Relaxed structures from a DFT study of Al(hfac) adsorbed on Rh(211)

They can include metastable forms and reference structures, such as a clean host or a free molecule. Learned potentials proposed many of the starting structures, and made any amorphous part.

A slab (AlC5F6HO2Rh120), relaxed in rev-vdW-DF2 with the first 60 atoms held:
135
Lattice="13.4753 0 0 -2.6951 13.2031 0 0 0 25" pbc="T T F"
Rh 6.738 0 6
Rh -0.27 1.32 6
Rh 6.199 2.641 6
Rh -0.808 3.961 6
Rh 5.66 5.281 6
Rh -1.347 6.601 6
Rh 5.121 7.922 6
Rh -1.887 9.242 6
Rh 4.582 10.562 6
Rh -2.426 11.883 6
Rh 2.156 0.44 6.778
Rh 8.624 1.76 6.778
Rh 1.617 3.081 6.778
Rh 8.085 4.401 6.778
Rh 1.078 5.721 6.778
Rh 7.546 7.042 6.778
Rh 0.539 8.362 6.778
Rh 7.007 9.682 6.778
Rh 0 11.002 6.778
Rh 6.468 12.323 6.778
Rh 11.05 0.88 7.556
Rh 4.043 2.2 7.556
Rh 10.511 3.521 7.556
Rh 3.504 4.841 7.556
Rh 9.972 6.161 7.556
Rh 2.965 7.482 7.556
Rh 9.433 8.802 7.556
Rh 2.426 10.122 7.556
Rh 8.894 11.443 7.556
Rh 1.887 12.763 7.556
Rh 0 0 8.334
Rh 6.468 1.32 8.334
Rh -0.539 2.641 8.334
Rh 5.929 3.961 8.334
Rh -1.078 5.281 8.334
Rh 5.39 6.601 8.334
Rh -1.617 7.922 8.334
Rh 4.851 9.242 8.334
Rh -2.156 10.562 8.334
Rh 4.312 11.883 8.334
Rh 8.894 0.44 9.112
Rh 1.887 1.76 9.112
Rh 8.355 3.081 9.112
Rh 1.347 4.401 9.112
Rh 7.816 5.721 9.112
Rh 0.808 7.042 9.112
Rh 7.277 8.362 9.112
Rh 0.27 9.682 9.112
Rh 6.738 11.002 9.112
Rh -0.269 12.323 9.112
Rh 4.312 0.88 9.89
Rh 10.78 2.2 9.89
Rh 3.773 3.521 9.89
Rh 10.241 4.841 9.89
Rh 3.234 6.161 9.89
Rh 9.702 7.482 9.89
Rh 2.695 8.802 9.89
Rh 9.163 10.122 9.89
Rh 2.156 11.443 9.89
Rh 8.624 12.763 9.89
Rh 13.182 1.312 10.649
Rh 5.655 5.281 10.641
Rh 12.103 6.601 10.649
Rh 6.18 2.638 10.653
Rh 12.647 3.957 10.653
Rh 5.102 7.917 10.653
Rh 11.564 9.238 10.654
Rh 4.562 10.559 10.652
Rh 11.026 11.878 10.654
Rh 4.023 13.199 10.653
Rh 2.12 0.439 11.398
Rh 8.594 1.755 11.397
Rh 1.582 3.077 11.401
Rh 8.059 4.394 11.398
Rh 1.044 5.712 11.401
Rh 7.522 7.033 11.394
Rh 0.505 8.348 11.398
Rh 6.979 9.676 11.391
Rh -0.036 10.995 11.392
Rh 6.438 12.321 11.394
Rh 11.042 0.906 12.221
Rh 4.037 2.204 12.176
Rh 10.514 3.523 12.181
Rh 3.519 4.846 12.165
Rh 9.975 6.137 12.221
Rh 2.963 7.478 12.177
Rh 9.431 8.787 12.192
Rh 2.423 10.122 12.175
Rh 8.886 11.458 12.192
Rh 1.881 12.762 12.174
Rh 0.005 0.005 13.028
Rh 6.461 1.321 13.038
Rh 12.932 2.635 13.032
Rh 5.923 3.967 13.039
Rh 12.389 5.29 13.031
Rh 5.385 6.605 13.038
Rh -1.611 7.925 13.028
Rh 4.85 9.245 13.036
Rh 11.317 10.565 13.035
Rh 4.306 11.881 13.037
Rh 8.856 0.423 13.695
Rh 1.883 1.755 13.706
Rh 8.311 3.072 13.693
Rh 1.385 4.409 13.74
Rh 7.774 5.726 13.694
Rh 0.804 7.047 13.706
Rh 7.256 8.363 13.688
Rh 0.257 9.683 13.692
Rh 6.717 10.996 13.687
Rh -0.283 12.319 13.692
Rh 4.261 0.863 14.412
Rh 3.741 3.504 14.419
Rh 3.197 6.166 14.42
Rh 9.645 7.499 14.426
Rh 2.642 8.799 14.412
Rh 9.095 10.11 14.412
Rh 2.098 11.431 14.412
Rh 8.578 12.727 14.426
Rh 10.684 2.16 14.494
Rh 10.136 4.844 14.494
Al -0.377 4.05 15.322
O 12.713 2.622 16.378
C 10.431 3.515 16.433
O 12.189 5.221 16.373
C 11.39 2.404 16.464
C 10.886 4.909 16.463
H 9.435 3.313 16.829
F 11.692 0.092 17.013
F 10.271 7.159 17.009
F 9.735 0.979 17.447
C 11.059 1.243 17.401
F 8.808 5.585 17.445
C 10.132 5.854 17.398
F 11.472 1.505 18.659
F 10.614 5.773 18.656

A slab (AlC5F6HO2Rh120), relaxed in rev-vdW-DF2 with the first 60 atoms held:
135
Lattice="13.4753 0 0 -2.6951 13.2031 0 0 0 25" pbc="T T F"
Rh 6.738 0 6
Rh -0.27 1.32 6
Rh 6.199 2.641 6
Rh -0.808 3.961 6
Rh 5.66 5.281 6
Rh -1.347 6.601 6
Rh 5.121 7.922 6
Rh -1.887 9.242 6
Rh 4.582 10.562 6
Rh -2.426 11.883 6
Rh 2.156 0.44 6.778
Rh 8.624 1.76 6.778
Rh 1.617 3.081 6.778
Rh 8.085 4.401 6.778
Rh 1.078 5.721 6.778
Rh 7.546 7.042 6.778
Rh 0.539 8.362 6.778
Rh 7.007 9.682 6.778
Rh 0 11.002 6.778
Rh 6.468 12.323 6.778
Rh 11.05 0.88 7.556
Rh 4.043 2.2 7.556
Rh 10.511 3.521 7.556
Rh 3.504 4.841 7.556
Rh 9.972 6.161 7.556
Rh 2.965 7.482 7.556
Rh 9.433 8.802 7.556
Rh 2.426 10.122 7.556
Rh 8.894 11.443 7.556
Rh 1.887 12.763 7.556
Rh 0 0 8.334
Rh 6.468 1.32 8.334
Rh -0.539 2.641 8.334
Rh 5.929 3.961 8.334
Rh -1.078 5.281 8.334
Rh 5.39 6.601 8.334
Rh -1.617 7.922 8.334
Rh 4.851 9.242 8.334
Rh -2.156 10.562 8.334
Rh 4.312 11.883 8.334
Rh 8.894 0.44 9.112
Rh 1.887 1.76 9.112
Rh 8.355 3.081 9.112
Rh 1.347 4.401 9.112
Rh 7.816 5.721 9.112
Rh 0.808 7.042 9.112
Rh 7.277 8.362 9.112
Rh 0.27 9.682 9.112
Rh 6.738 11.002 9.112
Rh -0.269 12.323 9.112
Rh 4.312 0.88 9.89
Rh 10.78 2.2 9.89
Rh 3.773 3.521 9.89
Rh 10.241 4.841 9.89
Rh 3.234 6.161 9.89
Rh 9.702 7.482 9.89
Rh 2.695 8.802 9.89
Rh 9.163 10.122 9.89
Rh 2.156 11.443 9.89
Rh 8.624 12.763 9.89
Rh 13.199 1.318 10.645
Rh 6.173 2.641 10.646
Rh 4.56 10.552 10.642
Rh 4.02 13.201 10.648
Rh 12.647 3.956 10.655
Rh 5.636 5.276 10.653
Rh 12.109 6.599 10.652
Rh 5.099 7.916 10.652
Rh 11.569 9.24 10.653
Rh 11.03 11.883 10.654
Rh 2.133 0.432 11.408
Rh 8.59 1.748 11.41
Rh 1.591 3.072 11.396
Rh 8.053 4.387 11.399
Rh 1.049 5.715 11.391
Rh 7.513 7.034 11.393
Rh 0.508 8.363 11.398
Rh 6.973 9.68 11.398
Rh -0.028 11.002 11.4
Rh 6.433 12.32 11.407
Rh 11.056 0.881 12.171
Rh 4.039 2.173 12.223
Rh 10.508 3.514 12.179
Rh 3.503 4.827 12.184
Rh 9.97 6.162 12.175
Rh 2.957 7.492 12.184
Rh 9.433 8.804 12.177
Rh 2.422 10.133 12.184
Rh 8.892 11.447 12.177
Rh 1.878 12.766 12.196
Rh 13.471 0.009 13.045
Rh 6.449 1.332 13.024
Rh 12.93 2.644 13.043
Rh 5.937 3.963 13.019
Rh -1.079 5.287 13.038
Rh 5.389 6.603 13.033
Rh 11.854 7.923 13.033
Rh 4.855 9.245 13.031
Rh -2.151 10.565 13.036
Rh 4.324 11.871 12.982
Rh 1.849 1.766 13.698
Rh 8.35 3.082 13.71
Rh 1.329 4.405 13.686
Rh 7.803 5.721 13.693
Rh 0.786 7.043 13.687
Rh 7.266 8.358 13.693
Rh 0.269 9.693 13.695
Rh 6.736 10.997 13.707
Rh -0.285 12.314 13.706
Rh 8.902 0.431 13.778
Rh 10.733 2.196 14.421
Rh 3.721 3.547 14.417
Rh 10.188 4.835 14.412
Rh 3.165 6.156 14.406
Rh 9.645 7.47 14.413
Rh 2.642 8.765 14.414
Rh 9.116 10.105 14.413
Rh 8.584 12.744 14.42
Rh 2.141 11.416 14.502
Rh 4.244 0.928 14.564
Al 6.962 0.156 15.263
O 3.566 11.883 16.185
O 6.344 1.325 16.503
C 2.243 11.942 16.512
C 4.263 0.033 16.574
C 5.002 1.27 16.576
F 4.792 3.643 16.863
H 3.247 0.033 16.976
F 2.37 9.67 17.256
F 3.075 2.408 17.435
C 4.427 2.43 17.383
F 0.471 10.735 17.524
C 1.815 10.88 17.516
F 4.889 2.397 18.649
F 2.197 11.227 18.771
